Relaxed crystal structures

CaZrN2 (R-3m), relaxed in r2SCANh:
{"group": "R-3m", "cell": {"a": 3.305, "c": 16.774}, "sites": [["Ca", "3a", 0, 0, 0], ["Zr", "3b", 0, 0, 0.5], ["N", "6c", 0, 0, 0.2381]]}

Hf2ZrN4 (Cmcm), relaxed in r2SCAN:
{"group": "Cmcm", "cell": {"a": 3.105, "b": 10.362, "c": 10.425}, "sites": [["Hf", "8f", 0, 0.3684, 0.0726], ["Zr", "4c", 0, 0.1151, 0.25], ["N", "4a", 0, 0, 0], ["N", "4c", 0, 0.4726, 0.25], ["N", "8f", 0, 0.27, 0.6205]]}

Hf2ZrN4 (Pnma), relaxed in r2SCAN:
{"group": "Pnma", "cell": {"a": 9.201, "b": 3.158, "c": 11.199}, "sites": [["Zr", "4c", 0.7474, 0.25, 0.651], ["Hf", "4c", 0.4284, 0.25, 0.1123], ["Hf", "4c", 0.4079, 0.25, 0.6087], ["N", "4c", 0.2232, 0.25, 0.1978], ["N", "4c", 0.1502, 0.25, 0.4778], ["N", "4c", 0.498, 0.25, 0.7883], ["N", "4c", 0.4242, 0.25, 0.4138]]}
